Relaxed structures: amorphous SiO2/HfO2 with an oxide layer of 75% Sr and 25% Be

Each slab has the added oxide between SiO2 below and HfO2 above. Learned potentials melted, quenched and relaxed it. DFT then relaxed only its middle, for up to 12 steps.

A slab (Be2Hf24O104Si24Sr6), relaxed in r2SCAN:
160
Lattice="10.5 0 0 0 10.5 0 0 0 29" pbc="T T F"
O 8.34 2.939 5.315
O 9.342 5.638 5.555
O 2.795 9.296 5.745
O 4.373 0.968 5.903
O 0.444 3.66 5.913
O 0.24 7.899 5.879
Si 9.357 4.074 6.001
O 2.63 5.498 6.02
O 7.881 7.636 6.276
O 5.598 9.187 6.325
O 5.832 3.13 6.444
Si 9.432 7.019 6.422
O 2.979 3.093 6.52
Si 4.148 9.952 6.451
Si 1.805 4.212 6.645
O 5.072 6.774 6.613
Si 1.552 8.604 6.618
Si 7.42 2.819 6.723
Si 4.413 2.364 6.752
Si 6.339 7.835 6.89
Si 3.541 6.37 7.068
O 8.438 3.956 7.399
O 2.469 7.542 7.483
O 0.802 9.751 7.482
O 7.462 1.465 7.657
O 9.897 6.681 7.963
O 3.784 10.035 8.043
O 1.189 4.68 8.102
O 4.423 2.023 8.34
O 3.766 5.393 8.343
O 6.7 7.83 8.467
Si 0.62 0.262 8.721
O 9.77 1.144 8.707
O 1.883 1.278 8.722
Si 3.447 0.871 8.905
Si 0.252 5.694 8.963
Si 8.202 1.289 9.111
O 5.93 4.287 9.57
Si 4.602 5.211 9.69
O 1.402 6.554 9.727
O 7.788 10.365 9.731
Si 6.508 7.481 10.038
O 7.693 2.445 10.107
O 9.796 5.108 10.15
O 0.803 10.052 10.175
O 5.097 6.678 10.253
O 3.411 0.24 10.433
O 7.745 6.639 10.555
Si 6.447 3.254 10.748
O 3.628 4.601 10.823
O 6.381 8.758 11.074
O 5.066 2.466 11.21
Si 7.492 9.938 11.249
Si 2.115 9.983 11.155
Si 9.133 6.18 11.265
Si 1.239 7.086 11.257
O 10.151 7.473 11.287
O 2.302 8.367 11.387
Si 3.896 3.399 11.91
O 6.921 4.031 12.069
O 7.05 0.698 12.212
O 8.786 9.614 12.193
O 2.548 2.674 12.321
O 1.665 6.039 12.37
O 1.975 0.095 12.634
O 9.012 5.642 12.737
Sr 3.963 6.721 12.732
Sr 0.25 3.998 13.122
Si 8.534 0.513 13.161
Be 2.416 1.44 13.228
O 9.622 1.654 13.179
O 4.571 4.146 13.195
Si 6.194 4.511 13.474
O 6.214 6.073 13.737
Sr 5.486 10.459 14.096
O 3.902 8.399 14.35
Sr 8.258 7.555 14.357
O 8.035 0.043 14.586
O 6.691 3.501 14.641
O 2.875 1.412 14.689
Sr 1.86 9.403 14.931
O 0.094 7.747 15.153
Be 4.891 7.844 15.36
O 6.209 8.671 15.415
O 0.295 3.698 15.455
O 5.47 1.468 15.928
Sr 9.58 1.55 15.917
Si 6.276 2.887 16.117
Hf 3.52 1.758 16.508
O 4.85 6.977 16.644
O 5.023 3.76 16.735
O 7.68 2.677 16.875
Hf 10.396 7.638 17.03
O 10.168 9.784 17.04
O 2.859 0.004 17.057
O 8.237 7.604 17.07
Hf 0.617 4.439 17.216
O 1.657 6.276 17.234
Hf 6.424 8.53 17.393
O 2.279 2.951 17.523
O 9.668 5.77 17.613
Hf 5.198 5.497 17.935
O 10.157 2.846 18.191
O 7.687 9.948 18.212
O 6.984 4.74 18.337
O 5.108 9.79 18.478
O 1.122 8.413 18.709
O 6.275 7.101 18.816
Hf 8.104 3.03 18.918
Hf 9.783 9.956 18.947
Hf 8.171 6.356 18.976
Hf 2.76 9.91 19.029
O 6.312 2.037 19.089
O 0.956 0.607 19.245
Hf 2.184 6.501 19.21
O 1.295 4.635 19.343
O 3.856 5.286 19.331
Hf 1.569 2.56 19.383
Hf 6.487 0.225 19.554
O 8.771 1.136 19.718
O 3.376 1.29 19.658
O 3.463 8.119 19.714
O 9.112 8.132 19.666
O 8.941 4.67 19.803
O 2.38 2.965 21.32
O 7.632 2.965 21.31
O 2.382 6.464 21.321
O 7.633 6.464 21.31
O 2.38 9.966 21.321
O 7.631 9.966 21.311
O 4.906 2.96 21.515
O 10.159 2.962 21.511
O 4.907 6.46 21.514
O 10.16 6.462 21.509
O 4.906 9.96 21.515
O 10.158 9.96 21.512
Hf 3.793 1.211 21.807
Hf 9.046 1.211 21.795
Hf 3.793 4.71 21.807
Hf 9.045 4.711 21.795
Hf 3.795 8.21 21.806
Hf 9.046 8.21 21.795
Hf 1.128 2.96 22.903
Hf 6.383 2.959 22.897
Hf 1.128 6.46 22.902
Hf 6.382 6.459 22.896
Hf 1.129 9.96 22.903
Hf 6.382 9.959 22.897
O 2.423 1.214 23.28
O 5.236 1.21 23.328
O 7.675 1.213 23.267
O 10.482 1.21 23.323
O 2.423 4.711 23.279
O 5.235 4.71 23.328
O 7.675 4.712 23.265
O 10.481 4.712 23.325
O 2.423 8.213 23.277
O 5.235 8.209 23.328
O 7.674 8.212 23.265
O 10.481 8.209 23.325

A slab (Be2Hf24O104Si24Sr6), relaxed in r2SCAN:
160
Lattice="10.5 0 0 0 10.5 0 0 0 29" pbc="T T F"
O 6.88 1.986 5.493
O 9.453 3.037 5.483
O 0.9 5.006 5.587
O 8.8 5.603 5.708
O 7.811 8.13 5.729
O 8.746 0.333 5.866
O 3.539 5.602 5.885
O 6.226 5.941 5.987
O 4.389 0.881 6.146
Si 8.409 1.913 6.069
Si 9.922 4.499 6.103
O 1.839 7.519 6.097
O 4.967 3.49 6.192
Si 7.684 6.596 6.33
Si 5.539 1.998 6.416
Si 2.026 5.938 6.35
O 10.185 8.838 6.416
O 2.057 10.131 6.398
Si 4.941 5.082 6.503
Si 8.664 9.329 6.477
Si 1.22 8.806 6.84
Si 3.386 0.126 7.187
O 8.416 2.32 7.64
O 10.035 4.465 7.732
O 7.998 6.759 7.944
O 3.985 9.291 7.873
O 5.978 1.661 7.962
O 1.813 5.718 7.951
O 8.048 9.364 7.997
O 4.933 5.23 8.107
O 3.024 1.074 8.431
O 1.68 3.224 8.529
O 1.264 8.725 8.461
Si 0.859 4.606 8.646
O 5.887 7.891 8.655
Si 7.259 2.281 8.756
Si 7.469 8.053 8.796
Si 4.512 8.521 9.174
Si 2.826 2.394 9.297
O 6.749 3.704 9.345
Si 5.276 4.375 9.421
O 4.17 3.224 9.532
O 9.884 10.159 9.509
O 3.607 7.335 9.853
Si 0.521 9.03 9.852
O 7.907 1.448 9.997
O 0.534 5.076 10.133
O 7.71 8.326 10.382
O 4.742 9.596 10.367
O 10.459 7.664 10.477
Si 9.2 0.668 10.571
O 5.166 5.343 10.728
O 2.42 1.903 10.762
O 1.459 9.875 10.907
Si 10.14 6.117 11.055
O 10.397 1.586 11.189
O 8.641 5.693 11.164
Si 4.066 6.471 11.161
Si 1.367 0.92 11.445
Si 7.9 8.934 11.89
Si 4.992 9.154 11.891
O 8.792 10.288 11.862
O 2.92 5.824 12.04
O 4.94 7.527 12.091
O 6.454 9.628 12.344
O 0.34 6.105 12.539
O 3.924 9.81 12.88
O 1.829 0.915 13
O 8.355 7.97 13.038
Sr 7.224 5.835 13.066
O 4.434 1.947 13.308
Si 1.785 5.824 13.268
Si 3.402 0.765 13.475
O 1.739 4.411 14.014
O 1.979 7.077 14.249
Sr 6.347 0.714 14.412
Sr 10.099 7.737 14.761
O 3.303 0.407 15.039
O 8.738 5.66 15.026
Sr 10.049 3.533 15.054
Sr 3.559 3.422 15.217
O 7.738 2.317 15.343
O 5.955 5.695 15.257
Sr 3.678 8.402 15.269
Be 1.797 0.518 15.427
O 6.009 9.257 15.635
O 1.215 9.617 15.717
O 1.432 1.969 15.831
Be 4.929 5.959 16.356
O 3.438 5.556 16.495
Hf 7.56 5.682 16.6
O 5.39 1.332 16.986
O 8.225 7.646 16.97
O 8.673 3.976 17.085
Hf 7.229 2.392 17.216
O 5.498 7.148 17.311
O 0.355 7.433 17.342
O 0.828 4.148 17.445
O 6.007 4.161 17.402
Hf 6.795 9.027 17.359
O 7.756 0.345 17.462
O 0.058 0.575 17.685
Hf 1.815 5.946 17.733
Hf 1.29 9.336 17.68
Hf 1.508 2.111 17.828
O 2.835 7.978 17.849
O 2.648 0.315 18.134
O 3.366 2.79 18.266
Hf 4.521 0.903 18.65
O 8.39 5.762 18.787
Hf 9.638 4.101 18.893
Hf 9.406 7.46 18.913
Hf 9.126 0.393 19.037
O 8.444 2.337 18.975
Hf 4.722 4.174 18.97
Hf 4.42 7.405 18.997
O 5.298 9.398 18.96
O 3.2 5.692 19.137
O 8.176 9.063 19.185
O 0.419 5.865 19.421
O 0.266 9.228 19.438
O 5.661 2.386 19.478
O 0.482 2.501 19.489
O 5.685 5.89 19.541
O 4.459 0.603 21.092
O 9.708 0.6 21.089
O 4.458 4.1 21.093
O 9.707 4.096 21.085
O 4.458 7.601 21.092
O 9.706 7.599 21.085
O 1.738 0.599 21.283
O 6.988 0.605 21.287
O 1.738 4.102 21.28
O 6.987 4.103 21.286
O 1.737 7.6 21.285
O 6.987 7.604 21.292
Hf 0.623 2.35 21.566
Hf 5.872 2.353 21.576
Hf 0.625 5.849 21.567
Hf 5.875 5.853 21.577
Hf 0.625 9.35 21.568
Hf 5.876 9.354 21.575
Hf 3.21 0.6 22.675
Hf 8.462 0.602 22.675
Hf 3.208 4.1 22.675
Hf 8.463 4.1 22.673
Hf 3.211 7.599 22.677
Hf 8.465 7.6 22.676
O 9.76 2.351 23.045
O 9.761 5.848 23.042
O 4.509 9.35 23.048
O 9.761 9.345 23.044
O 2.066 2.353 23.092
O 4.508 2.35 23.052
O 7.317 2.354 23.1
O 2.066 5.85 23.097
O 4.509 5.851 23.051
O 7.319 5.851 23.103
O 2.066 9.351 23.098
O 7.319 9.356 23.102

A slab (Be2Hf24O104Si24Sr6), relaxed in r2SCAN:
160
Lattice="10.5 0 0 0 10.5 0 0 0 29" pbc="T T F"
O 8.882 0.385 5.291
O 0.942 1.291 5.384
O 3.593 0.827 5.518
O 0.524 9.231 5.513
O 6.196 0.616 5.603
O 0.556 6.672 5.745
Si 10.387 0.167 5.871
O 2.601 3.229 6.026
Si 7.65 1.052 6.137
Si 2.325 1.642 6.127
O 7.774 2.646 6.084
O 9.667 4.363 6.242
O 2.803 8.039 6.25
O 5.389 7.23 6.433
Si 1.197 8.036 6.366
Si 4.857 0.524 6.502
O 7.023 5.058 6.507
O 4.294 5.002 6.838
Si 0.125 5.529 6.812
Si 8.195 3.984 6.863
Si 5.708 5.776 7.095
Si 4.173 8.086 7.11
Si 2.924 4.26 7.241
O 4.696 9.592 7.203
O 10.269 0.291 7.481
O 1.544 5.079 7.472
O 7.701 0.554 7.689
O 2.305 1.253 7.73
O 4.858 1.587 7.759
O 9.619 6.216 7.905
O 0.794 8.129 7.963
O 8.791 8.791 8.385
Si 8.999 10.402 8.391
O 8.339 3.732 8.46
Si 3.509 1.893 8.637
O 3.242 3.494 8.646
O 3.883 7.493 8.604
Si 9.894 7.629 8.642
O 5.988 5.991 8.682
O 9.301 0.539 9.823
Si 7.986 3.567 10.018
O 3.813 1.497 10.147
Si 6.556 6.406 10.142
Si 3.633 7.106 10.178
O 10.065 7.384 10.253
O 6.926 2.414 10.357
O 2.899 5.652 10.432
Sr 4.885 3.938 10.533
O 7.184 4.938 10.52
O 9.414 3.159 10.643
O 7.6 7.493 10.62
O 5.162 6.92 10.802
Si 9.774 1.586 10.978
O 2.796 8.16 11.056
O 0.853 1.534 11.197
Si 8.995 7.298 11.525
Si 4.314 1.089 11.691
O 5.513 0.038 11.766
O 2.111 3.618 12.004
Si 2.731 5.131 12.073
O 8.954 5.833 12.236
O 8.93 1.18 12.28
O 5.017 2.423 12.32
Hf 6.969 1.658 12.361
O 2.937 0.94 12.491
Si 1.704 2.077 12.492
O 4.244 5.112 12.516
Si 2.296 7.967 12.646
O 8.963 8.437 12.634
O 1.866 6.321 12.799
O 7.471 3.575 13.052
O 1.01 8.806 13.067
Si 8.476 4.856 13.508
O 3.509 8.385 13.586
Sr 5.851 8.585 13.569
Be 10.052 9.049 13.584
O 1.057 1.809 13.899
O 6.942 0.606 14.028
O 9.755 4.195 14.168
Sr 5.341 4.194 14.378
O 7.598 5.814 14.523
Sr 9.409 1.836 14.842
O 2.802 3.937 14.796
Sr 2.301 10.287 14.823
O 9.899 9.733 14.945
Sr 0.996 5.387 15.202
O 4.131 1.653 15.427
O 5.362 6.204 15.742
Hf 6.235 0.791 15.871
Si 3.204 2.902 15.94
O 5.254 9.528 15.876
O 6.706 2.741 16.167
Be 9.142 9.587 16.283
Hf 7.312 6.338 16.556
O 8.172 0.438 16.669
O 8.373 8.089 16.75
O 1.952 2.527 16.926
O 4.253 3.799 16.87
O 8.994 5.231 16.868
O 2.402 6.275 17.083
O 2.659 9.687 17.184
Hf 4.446 5.992 17.47
O 5.527 0.865 17.847
O 5.601 7.662 17.825
Hf 4.624 9.432 17.78
O 10.112 9.779 17.779
Hf 5.802 2.967 17.901
O 6.291 4.965 17.897
O 9.954 2.646 17.967
Hf 9.017 0.93 18.584
Hf 9.026 4.383 18.617
Hf 8.973 8.174 18.723
Hf 1.474 2.585 18.845
Hf 1.578 9.714 18.823
O 2.97 1.036 19.019
O 7.595 2.755 18.997
O 3.344 4.802 18.995
Hf 1.785 6.247 18.958
O 8.068 6.373 19.048
O 3.25 8.02 18.982
O 0.54 4.64 19.085
O 0.497 7.843 19.126
O 7.768 9.77 19.153
O 0.49 0.906 19.398
O 5.125 2.813 20.062
O 5.081 9.78 20.077
O 5.141 6.3 20.268
Hf 4.034 1.041 20.716
O 8.56 1.107 20.693
O 8.531 4.486 20.701
O 2.615 2.862 20.773
Hf 4.152 4.561 20.83
Hf 4.156 8.029 20.844
O 8.523 8.073 20.776
O 2.603 9.749 20.805
O 2.665 6.333 20.86
Hf 7.05 2.8 21.079
Hf 7.049 6.304 21.079
Hf 7.05 9.801 21.082
O 6.16 1.051 21.704
O 0.135 2.791 21.736
O 6.161 4.551 21.697
O 0.134 6.297 21.738
O 6.159 8.051 21.706
O 0.134 9.795 21.747
Hf 9.574 4.55 22.439
Hf 9.572 8.049 22.448
Hf 9.572 1.049 22.452
O 3.212 1.047 22.625
O 3.214 4.551 22.624
O 3.216 8.049 22.636
Hf 1.886 2.796 22.672
Hf 1.887 6.298 22.674
Hf 1.887 9.795 22.678
O 8.358 2.799 22.799
O 8.356 6.293 22.794
O 8.355 9.795 22.805
O 0.847 1.05 23.521
O 0.847 4.544 23.512
O 0.846 8.044 23.519

A slab (Be2Hf24O104Si24Sr6), relaxed in r2SCAN:
160
Lattice="10.5 0 0 0 10.5 0 0 0 29" pbc="T T F"
O 8.595 2.858 5.467
O 0.786 3.398 5.643
O 10.207 0.818 5.731
O 5.875 2.416 5.788
O 2.65 5.409 5.806
O 3.262 2.797 5.942
O 3.583 8.041 6.015
O 1.741 9.798 6.007
Si 10.053 2.413 6.069
O 4.184 0.282 6.227
Si 2.167 3.931 6.347
Si 7.246 3.088 6.368
O 9.866 8.601 6.426
Si 4.482 1.883 6.472
Si 0.245 10.005 6.541
O 5.073 6.066 6.579
Si 3.532 6.531 6.619
O 7.477 7.368 6.617
Si 3.209 9.513 6.603
O 7.181 4.684 6.651
Si 6.567 6.095 7.154
Si 8.673 8.107 7.449
O 10.048 2.59 7.679
O 7.49 2.323 7.777
O 2.063 4.099 7.981
O 4.572 2.184 8.062
O 2.935 6.519 8.14
O 0.291 10.341 8.132
O 3.147 9.309 8.205
O 8.343 9.506 8.244
Si 8.811 2.454 8.699
O 8.938 7.068 8.719
O 6.499 6.269 8.775
Si 2.335 5.307 9.052
Si 9.527 10.202 9.141
O 9.082 1.17 9.567
Si 4.888 1.566 9.601
O 9.044 3.713 9.711
Si 7.586 6.994 9.78
Si 3.501 9.321 9.795
O 4.742 10.371 9.809
O 0.959 5.407 9.861
Sr 1.47 1.901 9.975
O 3.488 5.238 10.207
O 6.271 1.888 10.287
O 3.686 2.224 10.427
O 3.779 7.886 10.519
O 7.068 8.298 10.451
O 9.961 9.636 10.568
O 2.303 10.008 10.7
O 7.888 5.838 10.893
Si 8.713 4.48 11.117
Si 3.662 6.451 11.353
Si 1.079 5.14 11.473
O 1.704 3.666 11.752
O 10.045 5.063 11.936
Sr 5.282 3.329 12.018
O 2.065 6.329 12.046
Sr 6.146 9.873 12.009
O 7.848 3.573 12.087
Si 9.698 10.226 12.104
O 9.352 1.274 12.229
O 4.801 6.065 12.364
Si 2.189 10.156 12.389
O 2.174 1.283 12.518
Be 8.061 2.104 12.67
O 8.497 9.339 12.691
O 0.632 9.743 12.779
Si 2.007 2.78 13.157
O 3.239 9.29 13.176
O 6.806 1.565 13.381
O 3.394 3.296 13.786
Sr 7.199 5.769 13.825
O 0.726 2.905 14.048
Sr 0.791 7.5 14.072
Si 8.176 8.768 14.228
O 8.912 7.363 14.333
O 6.577 8.633 14.276
O 8.198 3.784 14.756
Be 6.647 1.884 14.892
O 9.042 9.871 15.109
O 0.301 5.485 15.271
Sr 4.343 7.902 15.32
Hf 9.953 3.69 15.374
O 5.45 2.49 15.646
O 3.007 5.779 15.619
Hf 4.007 3.988 15.682
O 5.642 5.312 15.679
O 7.445 1.156 16.137
Si 8.924 0.53 16.243
O 10.059 1.702 16.208
O 1.799 8.012 16.259
O 2.226 3.604 16.919
Hf 1.423 5.867 16.883
O 10.221 4.052 17.441
O 4.675 0.456 17.516
O 5.015 7.202 17.547
O 1.756 0.43 17.596
O 4.712 3.818 17.629
O 9.377 10.222 17.604
Hf 6.099 1.864 17.746
Hf 6.048 5.438 17.682
O 10.453 7.258 17.737
Hf 0.895 9.089 17.714
Hf 0.951 2.25 17.862
O 7.194 3.613 18.155
O 7.856 5.998 18.273
O 2.522 5.718 18.686
O 7.606 0.985 18.873
O 2.395 8.829 18.945
Hf 3.531 0.302 19.047
Hf 8.955 3.973 19.051
Hf 9.018 7.311 19.134
Hf 3.876 7.424 19.141
Hf 3.465 3.911 19.167
O 7.712 8.857 19.214
Si 8.579 10.221 19.206
O 2.369 2.234 19.292
O 10.138 2.322 19.422
O 4.91 2.081 19.549
O 4.981 5.542 19.572
O 4.767 9.162 19.646
O 10.117 9.281 19.581
O 10.018 5.561 19.698
O 3.708 0.34 21.228
O 8.958 0.346 21.222
O 3.704 3.843 21.225
O 8.953 3.845 21.223
O 3.706 7.343 21.228
O 8.956 7.337 21.225
O 0.983 0.339 21.424
O 6.235 0.34 21.415
O 0.982 3.84 21.428
O 6.231 3.84 21.416
O 0.983 7.334 21.427
O 6.233 7.34 21.416
Hf 5.117 2.089 21.706
Hf 10.369 2.089 21.709
Hf 5.117 5.59 21.705
Hf 10.367 5.587 21.715
Hf 5.117 9.09 21.71
Hf 10.37 9.087 21.709
Hf 2.454 0.337 22.813
Hf 7.705 0.34 22.805
Hf 2.455 3.837 22.814
Hf 7.702 3.839 22.807
Hf 2.455 7.336 22.815
Hf 7.702 7.338 22.807
O 1.306 2.088 23.24
O 3.748 2.089 23.179
O 6.554 2.09 23.233
O 8.996 2.092 23.178
O 1.308 5.587 23.246
O 3.751 5.59 23.182
O 6.555 5.59 23.231
O 8.996 5.589 23.187
O 1.306 9.086 23.238
O 3.748 9.092 23.185
O 6.556 9.09 23.233
O 8.996 9.092 23.176

A slab (Be2Hf24O104Si24Sr6), relaxed in r2SCAN:
160
Lattice="10.5 0 0 0 10.5 0 0 0 29" pbc="T T F"
O 2.804 2.815 5.404
O 8.186 3.61 5.385
O 4.209 0.537 5.615
O 5.684 2.677 5.551
O 9.304 6.249 5.642
O 0.268 4.088 5.725
O 7.726 0.898 5.769
O 0.856 7.983 5.826
Si 4.201 2.12 5.977
O 6.186 9.282 6.048
Si 7.235 2.443 6.06
Si 9.264 4.665 6.058
O 3.549 8.567 6.135
O 8.827 8.846 6.068
Si 1.425 3.113 6.295
Si 9.853 7.605 6.378
Si 4.667 9.713 6.436
Si 7.643 9.903 6.461
O 0.707 1.694 6.689
Si 2.077 8.446 6.81
O 1.689 9.894 7.415
O 4.124 2.274 7.583
O 8.797 4.752 7.613
O 7.365 2.613 7.682
O 1.978 3.761 7.681
Si 0.971 0.713 7.972
O 2.145 7.383 8.043
O 10.065 7.369 8.004
O 4.688 10.034 8.024
O 7.71 10.076 8.071
Si 2.926 2.761 8.55
Si 7.881 3.848 8.6
O 10.11 0.345 8.735
O 1.993 1.491 8.98
Si 0.854 7.152 9.007
O 6.671 4.72 9.208
Si 8.64 0.053 9.271
Si 4.433 9.981 9.645
O 0.861 5.69 9.739
O 8.675 3.153 9.838
O 3.478 3.597 9.758
O 3.085 9.313 10.032
O 4.407 1.012 10.342
O 0.682 8.193 10.26
O 5.803 9.353 10.29
O 6.485 6.932 10.606
Si 6.424 5.356 10.687
O 8.427 0.194 10.754
Si 3.722 4.051 11.275
O 4.976 5.041 11.28
Si 0.883 5.241 11.311
Si 8.763 3.604 11.399
Si 6.163 8.293 11.432
Sr 1.892 0.378 11.48
O 10.277 4.109 11.612
O 7.617 4.733 11.638
O 2.33 4.709 11.749
Si 4.778 1.336 11.921
O 6.395 1.412 11.944
Si 0.795 8.036 11.892
O 4.087 2.807 12.198
O 0.474 6.5 12.235
O 7.555 8.531 12.186
O 2.223 8.485 12.515
O 10.209 9.073 12.472
O 8.687 2.474 12.564
O 5.009 8.233 12.573
O 4.052 0.394 12.967
Si 7.492 1.441 13.127
Si 8.721 9.038 13.184
O 1.112 1.671 13.268
Si 3.587 8.033 13.39
O 8.292 0.08 13.546
O 3.508 6.43 13.573
Hf 10.4 2.853 14.246
O 6.759 1.892 14.442
O 0.806 4.565 14.357
O 8.714 8.122 14.474
O 3.599 8.807 14.805
Hf 2.449 5.445 14.91
Sr 2.738 1.171 15.085
O 8.709 3.586 15.187
Sr 6.061 9.627 15.16
Sr 7.549 5.852 15.316
O 3.205 3.883 15.784
O 1.625 6.944 15.833
O 0.55 2.039 15.91
O 5.882 4.056 16.091
Hf 7.29 2.686 16.339
O 6.414 7.611 16.278
Be 4.503 3.498 16.518
Sr 10.03 8.038 16.544
O 1.439 9.985 16.662
O 6.521 0.886 16.767
Hf 2.702 8.405 16.873
O 9.142 5.988 17.385
O 4.402 9.45 17.384
Sr 0.348 4.185 17.451
O 3.86 6.659 17.45
Hf 0.194 0.896 17.597
O 4.305 2.324 17.575
O 9.083 2.302 17.566
O 9.268 9.949 17.613
Hf 5.576 7.613 18.055
Hf 5.438 0.471 18.389
O 6.916 3.519 18.45
O 1.726 7.729 18.505
O 1.522 1.973 18.565
O 6.605 9.185 18.753
O 6.607 6.027 18.863
O 2.136 4.59 18.961
Be 5.935 4.592 18.976
Hf 3.188 2.796 19.273
Hf 8.554 6.105 19.256
Hf 2.932 6.39 19.325
Hf 8.338 2.542 19.434
Hf 8.383 9.792 19.387
O 7.088 0.972 19.533
O 4.603 4.42 19.729
O 9.259 7.921 19.705
O 9.698 0.917 19.765
O 9.454 4.371 19.755
O 4.452 7.666 19.826
O 4.27 1.112 19.853
O 3.141 2.677 21.474
O 8.392 2.685 21.477
O 3.146 6.183 21.473
O 8.394 6.181 21.479
O 3.144 9.688 21.478
O 8.396 9.681 21.478
O 0.419 2.683 21.674
O 5.67 2.68 21.671
O 0.422 6.181 21.668
O 5.672 6.183 21.675
O 0.421 9.681 21.676
O 5.674 9.682 21.669
Hf 4.555 0.93 21.962
Hf 9.807 0.931 21.962
Hf 4.559 4.431 21.957
Hf 9.806 4.432 21.962
Hf 4.56 7.933 21.959
Hf 9.808 7.93 21.962
Hf 1.893 2.68 23.061
Hf 7.14 2.68 23.062
Hf 1.894 6.18 23.057
Hf 7.144 6.181 23.065
Hf 1.894 9.681 23.063
Hf 7.143 9.681 23.061
O 3.186 0.933 23.437
O 8.435 0.934 23.433
O 3.188 4.43 23.427
O 8.437 4.433 23.437
O 3.188 7.933 23.429
O 8.438 7.931 23.435
O 0.745 0.932 23.489
O 5.994 0.931 23.488
O 0.747 4.434 23.487
O 5.996 4.431 23.486
O 0.747 7.928 23.488
O 5.997 7.935 23.489

A slab (Be2Hf24O104Si24Sr6), relaxed in r2SCAN:
160
Lattice="10.5 0 0 0 10.5 0 0 0 29" pbc="T T F"
O 7.322 1.73 5.396
O 6.641 9.567 5.476
O 9.236 10.458 5.505
O 0.609 8.67 5.621
O 7.77 4.581 5.714
O 7.495 7.1 5.662
Si 7.697 0.242 5.948
O 1.306 0.767 5.864
O 10.034 6.24 5.927
O 2.22 6.694 6.121
O 4.83 7.526 6.063
Si 6.352 8.117 6.208
Si 0.179 10.134 6.159
O 3.028 2.708 6.335
Si 7.357 3.101 6.302
Si 8.454 5.959 6.304
O 4.219 4.967 6.424
Si 0.727 7.261 6.422
Si 3.73 6.478 6.688
O 5.844 3.1 6.92
Si 1.938 1.7 7.036
Si 4.263 3.494 7.091
O 8.655 2.882 7.231
O 7.672 0.173 7.582
O 0.671 2.4 7.837
O 6.643 8.289 7.791
O 0.143 10.117 7.789
O 8.443 6.073 7.937
O 0.541 7.594 8.022
O 2.887 0.908 8.123
O 3.634 6.554 8.286
Si 9.725 2.888 8.418
Si 7.491 9.409 8.591
O 3.903 3.24 8.683
Si 0.024 8.908 8.87
O 10.012 4.357 9.053
O 8.891 8.829 9.054
O 6.258 6.101 9.247
Si 3.501 1.823 9.354
Si 7.895 5.739 9.474
Si 4.738 6.59 9.547
O 9.323 1.795 9.639
O 6.636 9.842 9.888
O 4.741 1.168 10.01
Sr 0.916 5.873 10.089
O 4.797 8.066 10.213
O 2.319 2.42 10.342
O 8.932 6.58 10.381
O 0.471 8.607 10.359
O 7.52 4.429 10.551
O 3.968 5.621 10.606
Sr 6.757 1.722 10.757
Si 9.736 1.147 11.113
Si 5.875 8.932 11.071
O 0.763 0.708 11.396
O 8.784 10.392 11.364
Hf 9.063 8.347 11.48
Si 1.987 1.72 11.745
O 7.066 8.091 11.733
O 9.312 2.262 12.201
Si 7.265 4.673 12.176
Si 4.217 5.643 12.239
O 5.264 9.884 12.225
O 3.341 1.11 12.272
O 5.82 5.353 12.46
O 3.738 7.079 12.743
O 3.262 4.447 12.766
O 8.553 5.432 12.808
O 1.409 2.638 12.935
O 7.168 3.201 12.931
O 9.879 8.053 13.122
Si 4.167 0.123 13.232
O 0.772 5.057 13.4
Si 8.536 2.49 13.631
Si 2.002 3.961 13.676
O 3.02 9.673 13.848
Si 9.715 5.122 13.938
O 4.955 0.903 14.369
O 9.318 3.644 14.464
Hf 3.139 7.746 14.54
O 8.365 1.236 14.569
Be 10.107 7.763 14.657
O 1.239 7.912 14.993
Sr 0.676 10.276 14.973
O 2.467 3.513 15.148
O 9.538 6.234 15.083
O 3.863 5.933 15.173
Sr 6.744 10.098 15.371
O 9.272 8.809 15.594
O 4.654 8.412 15.774
Sr 3.68 1.718 16.435
O 1.105 5.423 16.405
Be 10.306 6.081 16.466
Hf 2.928 5.011 16.613
Sr 5.946 6.328 16.602
O 2.409 10.156 17.072
O 4.646 3.873 17.233
O 5.184 0.079 17.255
O 10.354 0.158 17.313
O 10.055 3.234 17.36
O 9.668 6.818 17.639
O 3.645 6.861 17.624
Hf 9.147 8.849 17.558
Hf 3.909 8.984 17.626
O 7.795 10.402 17.676
Hf 9.012 1.682 17.825
O 7.446 7.832 18.146
O 7.166 5.02 18.374
O 7.193 2.219 18.474
O 1.951 1.866 18.602
O 2.167 4.919 18.724
Hf 1.235 10.435 18.846
Hf 6.185 0.264 18.934
Hf 0.767 3.484 18.927
Hf 5.722 3.661 18.907
Hf 8.382 6.331 19.099
O 2.398 8.621 19.125
Hf 2.851 6.628 19.424
O 10.15 9.025 19.378
O 5.039 9.051 19.366
O 10.04 1.711 19.506
O 4.944 1.796 19.48
O 9.959 5.1 19.565
O 4.647 5.357 19.578
O 1.036 0.014 21.119
O 6.285 0.014 21.108
O 1.034 3.512 21.115
O 6.283 3.517 21.109
O 1.036 7.017 21.114
O 6.284 7.013 21.107
O 3.757 0.017 21.301
O 9.01 0.014 21.309
O 3.754 3.514 21.3
O 9.008 3.516 21.308
O 3.758 7.015 21.308
O 9.007 7.018 21.303
Hf 4.873 1.766 21.588
Hf 10.125 1.766 21.6
Hf 4.871 5.264 21.59
Hf 10.121 5.268 21.594
Hf 4.874 8.767 21.588
Hf 10.126 8.765 21.599
Hf 2.292 0.014 22.7
Hf 7.537 0.013 22.695
Hf 2.287 3.513 22.698
Hf 7.535 3.514 22.695
Hf 2.287 7.014 22.699
Hf 7.534 7.014 22.693
O 0.993 1.766 23.076
O 3.437 1.765 23.117
O 6.241 1.767 23.062
O 8.682 1.765 23.121
O 0.99 5.269 23.067
O 3.432 5.261 23.119
O 6.237 5.265 23.065
O 8.68 5.267 23.118
O 0.995 8.764 23.074
O 3.438 8.768 23.118
O 6.242 8.766 23.062
O 8.683 8.763 23.121
